Relaxed structures from a DFT study of an adlayer of RuCp on Ru(10-15)

They can include metastable forms and reference structures, such as a clean host or a free molecule. Learned potentials proposed many of the starting structures, and made any amorphous part.

A slab (C25H25Ru85), relaxed in rev-vdW-DF2 with the first 40 atoms held:
135
Lattice="12.5651 0 0 -1.1695 10.7792 0 0 0 27.5" pbc="T T F"
Ru 6.883 0.747 6
Ru 6.591 3.442 6
Ru 6.299 6.136 6
Ru 6.006 8.831 6
Ru 0.308 0.034 6.134
Ru 0.016 2.728 6.134
Ru -0.276 5.423 6.134
Ru -0.569 8.118 6.134
Ru 4.544 1.856 6.803
Ru 4.252 4.551 6.803
Ru 3.96 7.246 6.803
Ru 3.667 9.941 6.803
Ru 10.535 1.143 6.937
Ru 10.242 3.838 6.937
Ru 9.95 6.533 6.937
Ru 9.657 9.227 6.937
Ru 2.498 0.271 7.607
Ru 2.205 2.966 7.607
Ru 1.913 5.661 7.607
Ru 1.621 8.355 7.607
Ru 8.196 2.252 7.741
Ru 7.903 4.947 7.741
Ru 7.611 7.642 7.741
Ru 7.318 10.337 7.741
Ru 0.159 1.381 8.41
Ru -0.134 4.075 8.41
Ru -0.426 6.77 8.41
Ru -0.718 9.465 8.41
Ru 6.149 0.667 8.544
Ru 5.857 3.362 8.544
Ru 5.564 6.057 8.544
Ru 5.272 8.752 8.544
Ru 10.385 2.49 9.214
Ru 10.092 5.185 9.214
Ru 9.8 7.88 9.214
Ru 9.508 10.574 9.214
Ru 3.81 1.777 9.348
Ru 3.518 4.471 9.348
Ru 3.225 7.166 9.348
Ru 2.933 9.861 9.348
Ru 8.341 0.905 10.022
Ru 8.037 3.597 10.024
Ru 7.761 6.294 10.02
Ru 7.456 8.986 10.018
Ru 1.764 0.198 10.124
Ru 1.479 2.885 10.118
Ru 1.185 5.596 10.118
Ru 0.892 8.282 10.126
Ru 5.993 1.998 10.8
Ru 5.696 4.717 10.823
Ru 5.411 7.386 10.812
Ru 5.118 10.111 10.806
Ru 11.977 1.309 10.919
Ru 11.68 4.003 10.945
Ru 11.393 6.697 10.925
Ru 11.107 9.389 10.945
Ru 3.918 0.43 11.623
Ru 3.674 3.124 11.62
Ru 3.34 5.809 11.631
Ru 3.082 8.514 11.628
Ru 9.339 5.072 11.747
Ru 8.75 10.458 11.744
Ru 9.601 2.438 11.776
Ru 9.029 7.83 11.767
Ru 1.307 4.272 12.326
Ru 1.56 1.497 12.369
Ru 0.989 6.871 12.386
Ru 0.726 9.66 12.369
Ru 7.603 0.82 12.528
Ru 7.209 3.495 12.506
Ru 7.025 6.214 12.517
Ru 6.638 8.892 12.502
Ru 11.83 2.673 13.089
Ru 11.586 5.373 13.076
Ru 11.272 8.024 13.084
Ru 11.028 10.762 13.091
Ru 4.692 7.314 13.248
Ru 4.415 9.996 13.243
Ru 5.207 1.945 13.323
Ru 4.949 4.615 13.325
Ru 9.877 1.091 13.963
Ru 9.361 6.475 13.966
Ru 2.85 2.984 14.056
Ru 2.333 8.478 14.068
H 9.081 9.119 14.911
H 0.275 3.691 14.968
H 2.198 5.575 15.004
H 7.594 3.041 15.187
H 11.322 10.66 15.19
C 11.433 0.196 15.337
H 9.4 3.854 15.258
C 9.109 10.116 15.338
H 6.606 0.602 15.364
C 1.271 3.576 15.415
H 7.071 5.317 15.372
H 3.197 0.216 15.529
C 2.286 4.596 15.466
C 9.285 4.895 15.55
C 8.077 5.664 15.595
C 2.107 9.928 15.732
Ru 4.745 2.848 15.828
H -0.025 9.204 15.796
C 9.196 0.051 15.906
C 11.025 1.464 15.9
C 10.37 5.769 15.876
C 1.036 8.988 15.866
C 3.336 9.203 15.916
H 4.341 9.619 15.948
C 6.934 2.72 15.985
H 11.418 5.48 15.965
C 8.42 7.007 15.953
C 6.399 1.396 16.078
H 11.674 2.304 16.13
C 1.79 2.457 16.122
C 9.837 7.071 16.127
C 1.591 7.697 16.095
C 3.015 7.822 16.123
H 7.712 7.823 16.071
H 7.032 10.429 16.062
H 1.297 1.493 16.235
H 1.024 6.782 16.233
C 9.655 1.359 16.261
H 3.734 7.022 16.286
H 10.406 7.946 16.432
C 3.229 4.249 16.545
H 9.081 2.124 16.772
C 2.895 2.906 16.958
C 6.492 3.474 17.124
C 5.559 1.353 17.233
H 3.689 5 17.19
H 6.753 4.498 17.365
H 4.981 0.501 17.58
C 5.654 2.627 17.889
H 3.059 2.486 17.95
H 5.125 2.916 18.794

A slab (C25H25Ru85), relaxed in rev-vdW-DF2 with the first 40 atoms held:
135
Lattice="12.5651 0 0 -1.1695 10.7792 0 0 0 27.5" pbc="T T F"
Ru 6.883 0.747 6
Ru 6.591 3.442 6
Ru 6.299 6.136 6
Ru 6.006 8.831 6
Ru 0.308 0.034 6.134
Ru 0.016 2.728 6.134
Ru -0.276 5.423 6.134
Ru -0.569 8.118 6.134
Ru 4.544 1.856 6.803
Ru 4.252 4.551 6.803
Ru 3.96 7.246 6.803
Ru 3.667 9.941 6.803
Ru 10.535 1.143 6.937
Ru 10.242 3.838 6.937
Ru 9.95 6.533 6.937
Ru 9.657 9.227 6.937
Ru 2.498 0.271 7.607
Ru 2.205 2.966 7.607
Ru 1.913 5.661 7.607
Ru 1.621 8.355 7.607
Ru 8.196 2.252 7.741
Ru 7.903 4.947 7.741
Ru 7.611 7.642 7.741
Ru 7.318 10.337 7.741
Ru 0.159 1.381 8.41
Ru -0.134 4.075 8.41
Ru -0.426 6.77 8.41
Ru -0.718 9.465 8.41
Ru 6.149 0.667 8.544
Ru 5.857 3.362 8.544
Ru 5.564 6.057 8.544
Ru 5.272 8.752 8.544
Ru 10.385 2.49 9.214
Ru 10.092 5.185 9.214
Ru 9.8 7.88 9.214
Ru 9.508 10.574 9.214
Ru 3.81 1.777 9.348
Ru 3.518 4.471 9.348
Ru 3.225 7.166 9.348
Ru 2.933 9.861 9.348
Ru 8.342 0.902 10.016
Ru 8.033 3.598 10.019
Ru 7.764 6.296 9.995
Ru 7.461 8.996 10.035
Ru 1.769 0.197 10.13
Ru 1.471 2.889 10.123
Ru 1.178 5.586 10.13
Ru 0.895 8.278 10.114
Ru 5.998 1.993 10.818
Ru 5.698 4.713 10.802
Ru 5.407 7.409 10.809
Ru 5.106 10.092 10.828
Ru 11.975 1.323 10.922
Ru 11.689 3.99 10.923
Ru 11.376 6.676 10.927
Ru 11.088 9.394 10.93
Ru 3.905 0.422 11.621
Ru 3.668 3.115 11.614
Ru 3.314 5.793 11.611
Ru 9.325 5.114 11.715
Ru 9.003 7.799 11.741
Ru 3.085 8.512 11.678
Ru 8.737 10.502 11.741
Ru 9.619 2.413 11.79
Ru 1.02 6.931 12.344
Ru 0.732 9.619 12.324
Ru 1.573 1.511 12.373
Ru 1.276 4.273 12.377
Ru 7.617 0.828 12.526
Ru 7.225 3.497 12.523
Ru 7.003 6.212 12.451
Ru 6.605 8.886 12.556
Ru 12.175 0.014 13.068
Ru 11.811 2.699 13.123
Ru 11.593 5.297 13.074
Ru 11.331 8.044 13.086
Ru 4.954 4.635 13.236
Ru 5.261 1.865 13.254
Ru 4.717 7.182 13.291
H 9.553 7.874 13.415
Ru 4.409 10.078 13.368
Ru 9.934 1.131 14.046
Ru 9.517 3.845 14.041
Ru 2.981 3.044 14.069
Ru 2.346 8.392 14.258
H 8.345 6.653 14.527
H 7.961 9.151 14.599
C 0.047 8.282 14.653
H 0.33 10.531 14.756
H 10.6 9.48 14.897
C 8.661 5.743 15.04
C 0.627 9.538 15.105
C 8.428 10.006 15.084
H 6.774 4.541 15.15
C 9.845 10.247 15.161
H 0.555 6.199 15.33
Ru 4.904 8.518 15.251
C 7.83 4.642 15.391
C 0.734 7.27 15.422
C 9.975 5.486 15.543
H 10.801 6.198 15.523
H 2.522 5.46 15.615
H 0.564 3.559 15.74
C 8.929 0.247 15.829
C 2.654 4.396 15.793
H 7.853 0.335 15.933
C 1.633 3.391 15.853
C 11.205 0.63 15.98
C 2.271 2.127 16.029
C 3.919 3.746 15.976
H 1.777 1.167 16.117
C 3.684 2.337 16.098
C 8.61 3.704 16.111
H 4.881 4.246 16.064
C 1.588 9.292 16.133
H 4.441 1.567 16.237
C 9.947 4.217 16.209
H 12.16 1.068 16.257
C 1.627 7.878 16.345
C 9.936 1.082 16.4
H 6.457 6.173 16.444
H 8.2 2.794 16.53
H 10.785 3.77 16.738
H 7.619 8.564 16.713
H 2.136 10.052 16.681
C 5.957 7.08 16.756
C 6.571 8.356 16.889
H 9.784 1.899 17.091
C 4.598 7.206 17.129
H 2.177 7.354 17.114
H 3.885 6.391 17.157
C 5.596 9.273 17.382
C 4.374 8.569 17.515
H 5.756 10.315 17.641
H 3.455 8.983 17.915

A slab (C25H25Ru85), relaxed in rev-vdW-DF2 with the first 40 atoms held:
135
Lattice="12.5651 0 0 -1.1695 10.7792 0 0 0 27.5" pbc="T T F"
Ru 6.883 0.747 6
Ru 6.591 3.442 6
Ru 6.299 6.136 6
Ru 6.006 8.831 6
Ru 0.308 0.034 6.134
Ru 0.016 2.728 6.134
Ru -0.276 5.423 6.134
Ru -0.569 8.118 6.134
Ru 4.544 1.856 6.803
Ru 4.252 4.551 6.803
Ru 3.96 7.246 6.803
Ru 3.667 9.941 6.803
Ru 10.535 1.143 6.937
Ru 10.242 3.838 6.937
Ru 9.95 6.533 6.937
Ru 9.657 9.227 6.937
Ru 2.498 0.271 7.607
Ru 2.205 2.966 7.607
Ru 1.913 5.661 7.607
Ru 1.621 8.355 7.607
Ru 8.196 2.252 7.741
Ru 7.903 4.947 7.741
Ru 7.611 7.642 7.741
Ru 7.318 10.337 7.741
Ru 0.159 1.381 8.41
Ru -0.134 4.075 8.41
Ru -0.426 6.77 8.41
Ru -0.718 9.465 8.41
Ru 6.149 0.667 8.544
Ru 5.857 3.362 8.544
Ru 5.564 6.057 8.544
Ru 5.272 8.752 8.544
Ru 10.385 2.49 9.214
Ru 10.092 5.185 9.214
Ru 9.8 7.88 9.214
Ru 9.508 10.574 9.214
Ru 3.81 1.777 9.348
Ru 3.518 4.471 9.348
Ru 3.225 7.166 9.348
Ru 2.933 9.861 9.348
Ru 8.339 0.911 10.02
Ru 8.051 3.601 10.038
Ru 7.773 6.288 9.979
Ru 7.461 8.989 10.019
Ru 1.764 0.192 10.138
Ru 1.465 2.885 10.127
Ru 1.177 5.582 10.124
Ru 0.892 8.28 10.132
Ru 6.005 2 10.802
Ru 5.705 4.723 10.81
Ru 5.404 7.393 10.793
Ru 5.121 10.11 10.785
Ru 11.977 1.308 10.923
Ru 11.678 3.994 10.947
Ru 11.379 6.679 10.931
Ru 11.106 9.409 10.918
Ru 3.91 0.413 11.629
Ru 3.629 3.09 11.597
Ru 3.327 5.827 11.619
Ru 3.094 8.493 11.621
Ru 9.348 5.105 11.735
Ru 9.016 7.804 11.729
Ru 8.754 10.452 11.739
Ru 9.606 2.433 11.784
Ru 1.558 1.505 12.375
Ru 1.299 4.254 12.359
Ru 0.993 6.874 12.397
Ru 0.712 9.64 12.409
Ru 7.608 0.852 12.522
Ru 7.259 3.485 12.516
Ru 7.091 6.34 12.455
Ru 6.659 8.904 12.471
Ru 11.796 2.676 13.104
Ru 11.64 5.361 13.14
Ru 11.253 8.049 13.081
Ru 11 10.748 13.084
Ru 5.265 1.898 13.233
Ru 4.857 4.583 13.263
Ru 4.382 10.011 13.293
Ru 4.685 7.247 13.361
Ru 9.863 1.077 13.971
Ru 2.98 3.03 14.08
Ru 2.351 8.299 14.066
Ru 6.784 5.173 14.567
H 9.23 3.64 14.903
H 9.47 6.303 14.877
Ru 0.15 7.459 14.921
H 8.529 9.117 15.023
H 6.492 9.19 15.149
H 11.006 10.159 15.119
C 5.416 9.059 15.207
C 10.064 10.725 15.307
C 8.757 10.118 15.385
H 0.447 3.681 15.497
C 8.61 4.331 15.473
C 8.754 5.75 15.482
C 4.805 7.772 15.491
C 4.467 10.112 15.465
H 5.913 0.351 15.746
C 1.469 3.373 15.714
H 2.524 5.357 15.706
H 1.405 1.115 15.774
C 2.573 4.281 15.843
C 11.123 1.276 15.858
C 1.967 2.04 15.87
H 5.364 6.955 15.936
C 3.44 8.05 15.927
C 3.216 9.463 15.864
C 9.037 0.293 15.964
H 11.94 1.967 16.03
C 3.37 2.124 16.116
C 3.74 3.505 16.131
H 7.985 0.149 16.183
H 10.022 7.898 16.182
H 4.035 1.287 16.295
C 9.777 1.472 16.265
H 4.738 3.899 16.29
C 7.502 3.989 16.327
C 7.721 6.29 16.294
H 2.378 9.995 16.314
H 11.083 5.4 16.397
H 7.138 2.983 16.527
H 2.906 7.339 16.548
H 7.539 7.347 16.485
C 11.039 7.648 16.453
C 11.603 6.339 16.562
H 9.391 2.36 16.752
C 6.947 5.203 16.829
C -0.515 8.586 16.814
H -0.629 9.665 16.878
C 0.383 6.479 17.031
C 0.647 7.862 17.194
H 1.055 5.66 17.265
H 6.109 5.296 17.517
H 1.554 8.307 17.585

A slab (C25H25Ru85), relaxed in rev-vdW-DF2 with the first 40 atoms held:
135
Lattice="12.5651 0 0 -1.1695 10.7792 0 0 0 27.5" pbc="T T F"
Ru 6.883 0.747 6
Ru 6.591 3.442 6
Ru 6.299 6.136 6
Ru 6.006 8.831 6
Ru 0.308 0.034 6.134
Ru 0.016 2.728 6.134
Ru -0.276 5.423 6.134
Ru -0.569 8.118 6.134
Ru 4.544 1.856 6.803
Ru 4.252 4.551 6.803
Ru 3.96 7.246 6.803
Ru 3.667 9.941 6.803
Ru 10.535 1.143 6.937
Ru 10.242 3.838 6.937
Ru 9.95 6.533 6.937
Ru 9.657 9.227 6.937
Ru 2.498 0.271 7.607
Ru 2.205 2.966 7.607
Ru 1.913 5.661 7.607
Ru 1.621 8.355 7.607
Ru 8.196 2.252 7.741
Ru 7.903 4.947 7.741
Ru 7.611 7.642 7.741
Ru 7.318 10.337 7.741
Ru 0.159 1.381 8.41
Ru -0.134 4.075 8.41
Ru -0.426 6.77 8.41
Ru -0.718 9.465 8.41
Ru 6.149 0.667 8.544
Ru 5.857 3.362 8.544
Ru 5.564 6.057 8.544
Ru 5.272 8.752 8.544
Ru 10.385 2.49 9.214
Ru 10.092 5.185 9.214
Ru 9.8 7.88 9.214
Ru 9.508 10.574 9.214
Ru 3.81 1.777 9.348
Ru 3.518 4.471 9.348
Ru 3.225 7.166 9.348
Ru 2.933 9.861 9.348
Ru 8.345 0.903 10.011
Ru 8.038 3.596 10.012
Ru 7.756 6.291 10.003
Ru 7.455 8.988 10.031
Ru 1.765 0.201 10.127
Ru 1.475 2.89 10.122
Ru 1.18 5.584 10.126
Ru 0.896 8.277 10.119
Ru 5.99 1.996 10.805
Ru 5.691 4.726 10.803
Ru 5.399 7.397 10.813
Ru 5.106 10.103 10.817
Ru 11.976 1.312 10.921
Ru 11.688 3.994 10.936
Ru 11.387 6.687 10.923
Ru 11.097 9.388 10.94
Ru 3.91 0.421 11.625
Ru 3.672 3.123 11.627
Ru 3.323 5.805 11.619
Ru 9.344 5.072 11.724
Ru 3.066 8.511 11.698
Ru 8.759 10.457 11.742
Ru 9.613 2.443 11.758
Ru 9.006 7.808 11.76
Ru 0.985 6.897 12.335
Ru 0.738 9.644 12.328
Ru 1.568 1.517 12.38
Ru 1.328 4.253 12.377
Ru 7.615 0.829 12.501
Ru 7.212 3.502 12.488
Ru 7.027 6.221 12.487
Ru 6.641 8.893 12.516
Ru 12.167 0.001 13.066
Ru 11.843 2.661 13.09
Ru 11.564 5.324 13.072
Ru 11.26 8.052 13.124
Ru 5.279 1.897 13.246
Ru 4.971 4.655 13.251
Ru 4.743 7.208 13.326
Ru 4.414 10.119 13.341
Ru 9.939 1.114 13.944
Ru 9.315 6.381 13.977
Ru 3.012 3.05 14.088
Ru 2.086 8.412 14.286
H 7.809 3.984 14.909
H 11.201 8.18 14.934
C -0.167 8.257 14.942
H 8.264 9.218 14.925
H 0.441 6.104 15.207
Ru 4.459 8.62 15.196
H 0.196 10.468 15.229
H 7.484 0.286 15.333
C 8.382 4.825 15.305
C 8.39 10.215 15.343
H 10.464 4.006 15.419
C 0.636 7.151 15.432
C 0.501 9.446 15.445
C 8.542 0.426 15.531
H 6.811 6.405 15.525
C 9.781 4.839 15.579
C 10.812 0.014 15.725
C 7.847 6.108 15.653
H 10.595 10.269 15.779
H 1.089 1.589 15.881
C 1.934 2.268 15.933
C 1.841 3.69 15.931
H 0.916 4.255 15.879
H 3.733 0.901 15.995
C 9.168 1.617 16.013
C 3.318 1.907 15.994
C 3.166 4.228 15.99
H 3.44 5.281 15.995
C 10.57 1.368 16.124
C 4.08 3.121 16.053
C 10.105 6.124 16.112
H 5.161 3.192 16.156
C 8.914 6.903 16.174
H 8.662 2.538 16.28
C 1.626 7.639 16.332
C 1.538 9.061 16.348
H 6.941 8.63 16.385
H 11.316 2.066 16.497
H 11.084 6.437 16.465
H 8.846 7.906 16.584
C 5.958 8.599 16.834
H 2.313 7.029 16.903
H 2.14 9.734 16.944
H 6.694 -0.001 17.227
H 5.609 6.398 17.186
C 5.29 7.427 17.324
C 5.241 9.737 17.339
C 4.217 7.847 18.13
C 4.185 9.262 18.137
H 3.533 7.193 18.669
H 3.472 9.881 18.68

A slab (C30H30Ru86), relaxed in rev-vdW-DF2 with the first 40 atoms held:
146
Lattice="12.5651 0 0 -1.1695 10.7792 0 0 0 27.5" pbc="T T F"
Ru 6.883 0.747 6
Ru 6.591 3.442 6
Ru 6.299 6.136 6
Ru 6.006 8.831 6
Ru 0.308 0.034 6.134
Ru 0.016 2.728 6.134
Ru -0.276 5.423 6.134
Ru -0.569 8.118 6.134
Ru 4.544 1.856 6.803
Ru 4.252 4.551 6.803
Ru 3.96 7.246 6.803
Ru 3.667 9.941 6.803
Ru 10.535 1.143 6.937
Ru 10.242 3.838 6.937
Ru 9.95 6.533 6.937
Ru 9.657 9.227 6.937
Ru 2.498 0.271 7.607
Ru 2.205 2.966 7.607
Ru 1.913 5.661 7.607
Ru 1.621 8.355 7.607
Ru 8.196 2.252 7.741
Ru 7.903 4.947 7.741
Ru 7.611 7.642 7.741
Ru 7.318 10.337 7.741
Ru 0.159 1.381 8.41
Ru -0.134 4.075 8.41
Ru -0.426 6.77 8.41
Ru -0.718 9.465 8.41
Ru 6.149 0.667 8.544
Ru 5.857 3.362 8.544
Ru 5.564 6.057 8.544
Ru 5.272 8.752 8.544
Ru 10.385 2.49 9.214
Ru 10.092 5.185 9.214
Ru 9.8 7.88 9.214
Ru 9.508 10.574 9.214
Ru 3.81 1.777 9.348
Ru 3.518 4.471 9.348
Ru 3.225 7.166 9.348
Ru 2.933 9.861 9.348
Ru 8.338 0.903 10.013
Ru 8.04 3.596 10.024
Ru 7.756 6.288 10.036
Ru 7.449 8.988 10.018
Ru 1.765 0.196 10.119
Ru 1.485 2.887 10.121
Ru 1.192 5.581 10.124
Ru 0.899 8.275 10.115
Ru 5.996 2.005 10.785
Ru 5.691 4.714 10.816
Ru 5.419 7.392 10.818
Ru 5.097 10.123 10.783
Ru 11.989 1.31 10.908
Ru 11.699 3.998 10.95
Ru 11.39 6.691 10.924
Ru 11.101 9.382 10.945
Ru 3.914 0.434 11.622
Ru 3.674 3.123 11.643
Ru 3.349 5.821 11.635
Ru 9.352 5.069 11.743
Ru 3.091 8.509 11.651
Ru 9.605 2.426 11.783
Ru 9.036 7.818 11.781
Ru 8.755 10.466 11.75
Ru 0.722 9.633 12.32
Ru 1.582 1.51 12.364
Ru 1.312 4.251 12.355
Ru 0.996 6.863 12.353
Ru 7.629 0.82 12.518
Ru 7.211 3.498 12.505
Ru 7.089 6.076 12.55
Ru 6.681 9.054 12.535
Ru 11.836 2.645 13.077
Ru 11.626 5.373 13.084
Ru 11.293 8.027 13.087
Ru 11.028 10.777 13.071
Ru 4.353 10.067 13.246
Ru 5.219 1.931 13.328
Ru 4.942 4.596 13.313
Ru 4.646 7.334 13.358
Ru 9.911 1.051 13.981
Ru 2.936 2.958 14.103
Ru 9.321 6.442 14.063
Ru 2.258 8.396 14.098
Ru 7.048 7.731 14.375
H 2.277 0.114 15.02
H 9.639 3.691 14.968
H 0.533 3.851 14.975
H 4.236 7.434 15.141
H -0.615 8.756 15.111
H 0.075 0.023 15.159
H 7.633 3.1 15.234
C 11.584 0.314 15.334
H 6.89 0.595 15.262
H 9.294 9.146 15.262
C 9.635 4.692 15.396
H 2.584 5.556 15.378
C 0.438 8.755 15.412
C 1.31 9.896 15.402
C 1.447 3.63 15.527
H 11.84 5.223 15.452
C 10.793 5.535 15.534
C 9.313 10.196 15.549
C 5.324 7.458 15.592
C 2.543 4.529 15.734
C 11.168 1.628 15.783
H 7.478 5.104 15.84
H 11.8 2.505 15.893
Ru 4.824 2.603 15.904
C 8.508 5.426 15.86
H 5.496 9.67 15.914
C 6.607 1.306 16.034
C 7.022 2.669 16.02
C 1.143 7.657 15.987
C 2.531 9.497 16.025
C 9.421 0.159 16.114
C 1.806 2.393 16.131
H 0.762 6.652 16.137
C 10.351 6.794 16.078
H 1.196 1.498 16.158
H 3.375 10.152 16.168
C 9.84 1.513 16.272
H 5.332 5.345 16.297
C 8.946 6.722 16.294
C 5.664 8.68 16.314
H 10.985 7.615 16.394
C 2.426 8.123 16.389
H 7.3 10.522 16.412
C 5.52 6.385 16.55
H 9.273 2.306 16.748
C 3.383 3.966 16.798
H 8.34 7.474 16.796
H 3.177 7.534 16.912
C 2.931 2.617 17.019
C 5.817 1.104 17.213
C 6.533 3.299 17.211
H 6.708 4.322 17.526
H 3.871 4.59 17.546
H 5.384 0.174 17.568
C 6.067 8.344 17.602
C 5.962 6.921 17.745
H 3.064 2.039 17.934
C 5.798 2.334 17.941
H 6.416 9.035 18.37
H 6.232 6.365 18.645
H 5.265 2.512 18.872

A slab (C30H30Ru86), relaxed in rev-vdW-DF2 with the first 40 atoms held:
146
Lattice="12.5651 0 0 -1.1695 10.7792 0 0 0 27.5" pbc="T T F"
Ru 6.883 0.747 6
Ru 6.591 3.442 6
Ru 6.299 6.136 6
Ru 6.006 8.831 6
Ru 0.308 0.034 6.134
Ru 0.016 2.728 6.134
Ru -0.276 5.423 6.134
Ru -0.569 8.118 6.134
Ru 4.544 1.856 6.803
Ru 4.252 4.551 6.803
Ru 3.96 7.246 6.803
Ru 3.667 9.941 6.803
Ru 10.535 1.143 6.937
Ru 10.242 3.838 6.937
Ru 9.95 6.533 6.937
Ru 9.657 9.227 6.937
Ru 2.498 0.271 7.607
Ru 2.205 2.966 7.607
Ru 1.913 5.661 7.607
Ru 1.621 8.355 7.607
Ru 8.196 2.252 7.741
Ru 7.903 4.947 7.741
Ru 7.611 7.642 7.741
Ru 7.318 10.337 7.741
Ru 0.159 1.381 8.41
Ru -0.134 4.075 8.41
Ru -0.426 6.77 8.41
Ru -0.718 9.465 8.41
Ru 6.149 0.667 8.544
Ru 5.857 3.362 8.544
Ru 5.564 6.057 8.544
Ru 5.272 8.752 8.544
Ru 10.385 2.49 9.214
Ru 10.092 5.185 9.214
Ru 9.8 7.88 9.214
Ru 9.508 10.574 9.214
Ru 3.81 1.777 9.348
Ru 3.518 4.471 9.348
Ru 3.225 7.166 9.348
Ru 2.933 9.861 9.348
Ru 8.34 0.903 10.018
Ru 8.036 3.599 10.023
Ru 7.755 6.293 10.029
Ru 7.445 8.989 10.019
Ru 1.768 0.191 10.127
Ru 1.484 2.886 10.12
Ru 1.186 5.586 10.123
Ru 0.896 8.277 10.12
Ru 5.999 2.001 10.791
Ru 5.689 4.708 10.817
Ru 5.418 7.389 10.816
Ru 5.114 10.118 10.796
Ru 11.988 1.307 10.909
Ru 11.39 6.689 10.923
Ru 11.105 9.379 10.946
Ru 11.694 4.002 10.951
Ru 3.919 0.431 11.628
Ru 3.678 3.117 11.637
Ru 3.335 5.81 11.635
Ru 3.089 8.511 11.63
Ru 9.336 5.075 11.736
Ru 9.609 2.434 11.774
Ru 9.036 7.825 11.754
Ru 8.752 10.462 11.753
Ru 1.306 4.262 12.343
Ru 0.725 9.629 12.345
Ru 1.581 1.501 12.366
Ru 0.987 6.876 12.362
Ru 7.631 0.825 12.523
Ru 7.205 3.504 12.505
Ru 7.055 6.118 12.545
Ru 6.708 9.014 12.577
Ru 11.853 2.645 13.071
Ru 11.62 5.382 13.098
Ru 11.256 8.025 13.089
Ru 11.041 10.768 13.077
Ru 5.223 1.927 13.325
Ru 4.945 4.602 13.324
Ru 4.678 7.318 13.278
Ru 4.374 10.029 13.255
Ru 9.938 1.077 13.958
Ru 9.206 6.501 14.03
Ru 2.926 2.941 14.079
Ru 2.334 8.358 14.081
Ru 6.871 7.726 14.523
H 9.546 3.685 14.796
H 0.468 3.727 14.947
H 9.218 9.14 15.136
H 7.597 2.673 15.186
H 2.473 5.529 15.187
H -1.126 10.755 15.223
H 2.67 0.088 15.303
C 9.574 4.673 15.255
H 11.803 5.153 15.288
H -0.396 8.894 15.282
C 11.552 0.275 15.368
C 10.755 5.498 15.356
H 6.517 0.253 15.468
C 1.404 3.576 15.485
C 9.244 10.182 15.456
C 2.473 4.528 15.609
C 0.65 8.781 15.563
C 1.632 9.825 15.581
C 11.137 1.58 15.836
H 7.453 5.076 15.823
C 8.487 5.391 15.818
C 9.323 0.162 15.947
Ru 4.763 2.603 15.895
H 5.235 8.561 15.901
C 6.94 2.387 16.002
H 11.78 2.438 16.008
H 0.79 6.597 16.048
C 10.357 6.739 15.986
C 1.272 7.566 15.967
C 2.85 9.238 16.057
H 7.158 10.558 16.093
C 6.359 1.087 16.151
C 9.775 1.491 16.218
C 1.808 2.406 16.179
H 3.777 9.763 16.232
H 1.243 1.482 16.254
H 5.255 5.904 16.315
C 8.969 6.663 16.282
H 11.021 7.539 16.299
C 2.633 7.847 16.28
C 5.953 8.033 16.551
H 9.204 2.288 16.683
C 3.351 4.071 16.695
H 3.375 7.148 16.656
H 8.399 7.408 16.839
C 2.919 2.742 17.046
C 5.705 6.66 16.957
C 6.545 3.186 17.128
C 5.549 1.111 17.331
H 6.841 4.204 17.348
H 3.864 4.76 17.367
H 4.959 0.293 17.734
C 6.541 8.688 17.709
H 6.78 9.742 17.809
C 5.705 2.393 17.945
H 3.059 2.258 18.012
C 6.189 6.491 18.244
C 6.693 7.75 18.711
H 6.18 5.572 18.831
H 5.205 2.729 18.851
H 7.116 7.934 19.698
